Relaxed structures from a DFT study of interstitial O in amorphous Ga-Zn oxide (Ga:Zn = 5:1)

They can include metastable forms and reference structures, such as a clean host or a free molecule. Learned potentials proposed many of the starting structures, and made any amorphous part.

A periodic cell (Ga60O103Zn12, charge -2), relaxed in HSE06:
175
Lattice="12.803 0 0 0 12.803 0 0 0 12.803" pbc="T T T"
O 2.405 8.209 0.094
Zn 11.822 10.691 0.227
Ga 9.609 3.133 0.308
Ga 2.444 9.996 0.259
O 7.497 6.343 0.445
Ga 3.897 7.227 0.356
O 10.182 1.431 0.544
O 5.45 0.204 0.595
O 9.137 11.797 0.708
Ga 2.257 2.083 0.832
O 11.136 4.098 0.817
Ga 6.899 8.02 0.867
O 5.517 4.173 1.028
O 12.546 7.439 0.978
O 10.444 9.373 0.953
Ga 7.286 12.516 0.997
Ga 5.857 2.112 1.176
O 2.416 0.248 1.302
O 3.922 10.501 1.402
O 12.08 12.358 1.442
O 5.172 7.988 1.548
O 1.132 10.471 1.498
O 8.388 3.658 1.591
Ga 7.083 4.992 1.565
Zn 1.076 6.123 1.57
Ga 4.117 12.325 1.64
O 3.057 6.122 1.847
Ga 8.829 10.166 1.829
Ga 10.287 12.728 1.926
O 7.367 1.355 2.031
O 4.355 2.191 2.227
O 1.942 3.306 2.178
Zn 3.814 4.185 2.219
Ga 11.252 8.137 2.235
O 7.929 8.573 2.309
O 7.12 11.186 2.271
Ga 0.964 12.256 2.349
Ga 11.008 4.975 2.444
O 10.133 6.572 2.351
Ga 4.498 9.224 2.77
O 12.722 5.346 2.949
Ga 8.661 2.448 3.036
O 9.933 11.174 3.022
O 7.331 5.779 3.155
Ga 1.257 9.507 3.155
O 9.955 1.093 3.321
O 2.821 8.568 3.314
O 4.777 12.584 3.349
Ga 8.738 7.297 3.423
O 12.634 8.465 3.475
O 0.982 0.854 3.634
O 10.168 3.835 3.574
Ga 3.394 6.654 3.638
Ga 1.402 2.614 3.795
O 10.058 8.588 3.847
Ga 4.408 1.465 3.948
O 4.448 5.011 3.897
O 1.271 11.184 3.923
Ga 6.364 11.553 3.939
O 4.942 7.615 4.195
O 5.207 10.102 4.247
Ga 6.252 6.33 4.515
Ga 9.837 10.307 4.649
O 3.038 2.508 4.69
Ga 0.323 5.241 4.726
O 8.239 2.761 4.83
O 1.993 6.114 4.794
Ga 10.524 0.665 5.017
O 5.514 2.478 5.022
O 6.957 0.077 5.061
O 0.372 3.444 5.055
O 7.85 7.208 5.06
O 7.955 10.437 5.077
Ga 9.805 3.676 5.348
Ga 1.235 12.531 5.257
Zn 12.056 8.182 5.382
Ga 4.653 4.095 5.518
O 12.148 12.739 5.478
O 3.057 0.097 5.695
Ga 4.577 9.034 5.726
O 12.05 6.205 5.833
Ga 7.034 1.854 5.941
Zn 7.598 8.817 5.915
O 11.16 9.825 5.88
O 9.774 12.021 5.857
O 10.769 2.212 5.976
O 5.764 5.494 6.086
O 1.074 8.551 6.263
Ga 2.12 7.053 6.376
Ga 7.883 11.913 6.435
Ga 3.012 1.978 6.532
O 3.858 7.499 6.547
O 9.7 4.898 6.642
O 3.431 10.238 6.588
Ga 11.626 11.39 6.699
O 1.265 1.465 6.903
Ga 12.37 2.298 6.904
O 3.521 3.78 6.95
O 6.004 8.658 6.958
O 0.777 11.487 7.002
O 5.758 11.479 7.148
Ga 4.033 12.076 7.062
O 8.057 0.831 7.189
Ga 1.753 9.943 7.249
O 6.647 3.131 7.364
Ga 11.359 5.458 7.485
Ga 5.476 6.778 7.456
O 4.358 1.229 7.601
Zn 8.069 4.5 7.783
O 12.344 3.876 7.859
O 1.747 6.228 7.942
O 8.038 10.687 7.903
O 7.198 6.228 8.175
O 12.114 1.012 8.415
O 11.94 7.112 8.411
Ga 6.244 10.21 8.39
O 10.974 11.165 8.434
Ga 1.176 0.244 8.498
Zn 3.12 4.871 8.513
Ga 5.506 2.327 8.559
O 9.511 8.36 8.557
O 2.872 11.931 8.615
Ga 8.406 1.365 8.899
O 9.069 3.057 8.878
O 4.452 6.313 8.939
Ga 9.494 10.185 8.896
Ga 0.833 7.414 8.968
O 1.379 9.23 8.975
Ga 7.927 7.554 9.135
O 10.319 5.416 9.193
Zn 0.439 3.183 9.479
O 6.618 8.73 9.478
O 6.677 1.283 9.574
O 1.702 1.659 9.642
Ga 11.375 12.575 9.639
Ga 10.556 7.18 9.701
O 0.399 11.973 9.84
O 9.544 0.346 9.924
O 4.541 3.214 9.896
O 2.008 4.254 10.004
O 5.411 10.863 10.021
Ga 10.179 3.829 10.086
Ga 3.821 11.718 10.195
Ga 1.101 10.42 10.388
Ga 3.159 2.153 10.55
Ga 5.062 6.484 10.622
O 8.746 7.11 10.718
O 9.258 10.389 10.701
O 4.237 0.571 10.838
O 11.801 3.329 10.842
O 1.023 6.996 10.765
O 6.196 5.105 11.011
O 11.142 7.927 11.235
Zn 6.216 9.505 11.227
Ga 6.055 0.798 11.254
Ga 1.978 5.481 11.312
O 2.677 10.808 11.359
Zn 7.999 5.552 11.543
Ga 9.23 12.076 11.506
O 9.108 3.961 11.587
O 11.188 12.181 11.577
Ga 5.076 3.861 11.814
O 5.158 7.883 11.773
O 3.735 5.718 11.865
Zn 9.417 8.772 11.89
O 0.276 9.741 11.86
O 7.457 12.596 11.902
Ga 12.792 7.909 12.058
O 6.196 2.398 12.173
O 3.347 2.821 12.298
Ga 12.546 3.692 12.517
Zn 11.942 0.825 12.62
O 7.578 9.334 12.603
O 0.939 5.019 12.716
O 0.564 2.062 12.801

A periodic cell (Ga60O102Zn12), relaxed in r2SCAN:
174
Lattice="12.803 0 0 0 12.803 0 0 0 12.803" pbc="T T T"
O 7.678 9.335 0.036
O 0.479 2.095 0.091
O 2.439 8.151 0.066
Zn 11.913 10.651 0.148
Ga 2.472 9.944 0.205
Ga 9.613 3.15 0.316
Ga 3.967 7.214 0.378
O 5.435 0.248 0.56
O 10.199 1.448 0.562
O 7.628 6.357 0.578
O 9.113 11.807 0.678
Ga 2.232 2.12 0.783
O 11.089 4.237 0.784
O 12.64 7.282 0.862
O 10.494 9.325 0.859
Ga 7.24 12.53 0.987
O 5.605 4.215 1.067
Ga 7.027 7.985 1.131
O 2.396 0.248 1.154
Ga 5.881 2.176 1.151
O 1.106 10.422 1.399
O 3.905 10.505 1.385
O 12.064 12.311 1.383
Zn 1.17 5.943 1.527
O 8.417 3.668 1.63
O 5.242 8.002 1.63
Ga 4.083 12.354 1.569
Ga 7.14 5.026 1.719
Ga 8.775 10.165 1.68
O 3.122 6.106 1.809
Ga 11.399 8.073 1.944
Ga 10.293 12.693 1.883
O 7.365 1.35 2.031
O 1.965 3.357 2.149
O 4.357 2.217 2.185
Zn 3.872 4.191 2.193
Ga 0.973 12.232 2.206
O 7.076 11.201 2.273
Ga 10.993 5.016 2.475
O 8.136 8.609 2.535
O 10.277 6.75 2.7
Ga 4.46 9.256 2.783
O 12.748 5.309 2.904
O 9.912 11.063 2.944
Ga 8.682 2.409 3.016
Ga 1.204 9.47 3.072
O 9.966 1.016 3.321
O 7.433 5.846 3.299
O 2.769 8.544 3.268
O 4.68 12.603 3.307
O 12.455 8.579 3.375
O 1.041 0.81 3.483
O 10.206 3.816 3.574
Ga 3.412 6.646 3.615
Ga 1.467 2.555 3.715
Ga 8.913 7.474 3.798
O 1.171 11.153 3.816
Ga 4.464 1.519 3.906
O 4.462 5.04 3.87
Ga 6.258 11.6 3.904
O 4.909 7.658 4.236
O 5.141 10.144 4.274
Ga 6.29 6.449 4.577
O 3.043 2.467 4.691
Ga 0.336 5.176 4.678
O 1.984 6.066 4.727
Ga 9.663 10.531 4.655
O 8.237 2.717 4.791
O 5.559 2.576 4.937
O 10.089 8.745 4.886
Ga 10.725 0.784 4.964
O 0.421 3.364 5.018
Ga 1.257 12.457 5.124
O 6.609 0.113 5.16
O 7.782 7.398 5.236
Zn 11.919 8.009 5.234
O 7.864 10.648 5.198
Ga 9.736 3.707 5.341
Ga 4.688 4.147 5.487
O 12.473 0.595 5.639
O 11.987 6.082 5.75
Ga 4.547 9.032 5.745
O 10.413 11.88 5.708
O 2.923 0.124 5.777
Ga 7.018 1.861 5.908
O 10.694 2.277 6.018
O 5.769 5.546 6.1
O 0.905 8.458 6.107
Ga 2.064 7.011 6.304
Zn 7.781 8.964 6.263
Ga 3.028 2.005 6.558
Ga 12.537 2.385 6.598
O 9.605 4.957 6.607
O 3.774 7.523 6.566
O 3.338 10.245 6.561
Ga 7.352 11.889 6.606
O 0.669 11.355 6.714
O 3.596 3.799 6.927
O 5.943 8.671 7.042
Ga 11.763 12 7.036
O 8.128 0.69 7.115
Ga 1.622 9.845 7.095
Ga 3.917 12.071 7.101
O 5.645 11.42 7.328
O 1.388 1.77 7.378
O 6.689 3.07 7.35
Ga 11.295 5.393 7.451
Ga 5.444 6.785 7.484
O 4.404 1.198 7.553
O 12.286 3.814 7.795
Zn 8.058 4.476 7.807
O 1.7 6.123 7.841
O 7.937 10.474 7.873
O 7.152 6.172 8.226
O 12.028 0.624 8.286
O 11.917 7.04 8.346
O 10.959 10.977 8.436
Zn 3.166 4.883 8.463
O 9.457 8.277 8.547
Ga 6.126 10.029 8.522
Ga 5.52 2.296 8.553
Ga 1.226 0.365 8.727
O 2.823 11.98 8.674
Ga 8.435 1.286 8.849
O 9.082 2.982 8.835
O 1.354 9.153 8.845
Ga 0.826 7.321 8.89
Ga 9.432 10.099 8.911
O 4.405 6.365 8.964
O 10.238 5.375 9.159
Ga 7.916 7.443 9.224
Zn 0.45 3.234 9.395
O 6.699 1.214 9.529
O 6.579 8.587 9.642
Ga 10.571 7.122 9.676
Ga 11.361 12.353 9.726
O 0.41 11.862 9.835
O 9.532 0.221 9.891
O 4.571 3.218 9.872
O 2.079 4.186 9.939
O 1.513 1.62 10.052
Ga 10.149 3.784 10.069
O 5.413 10.787 10.118
Ga 3.852 11.735 10.231
Ga 1.184 10.315 10.3
Ga 3.13 2.241 10.567
Ga 5.129 6.562 10.61
O 1.124 6.92 10.671
O 9.173 10.312 10.72
O 4.236 0.616 10.803
O 11.799 3.337 10.796
O 8.794 7.094 10.802
O 6.262 5.17 11.003
Ga 6.049 0.836 11.239
O 11.228 7.868 11.182
Ga 2.075 5.412 11.266
O 2.716 10.745 11.316
Zn 6.293 9.48 11.395
Ga 9.17 12.028 11.495
O 9.079 3.92 11.575
O 11.164 12.105 11.611
Zn 8.03 5.544 11.65
Ga 5.11 3.938 11.794
O 3.818 5.676 11.844
O 0.34 9.661 11.784
O 5.189 7.893 11.851
Zn 9.494 8.7 11.886
O 7.413 12.569 11.886
Ga 0.11 7.828 11.955
O 6.217 2.447 12.142
O 3.365 2.884 12.311
Ga 12.499 3.716 12.485
Zn 11.934 0.818 12.581
O 0.992 4.96 12.642
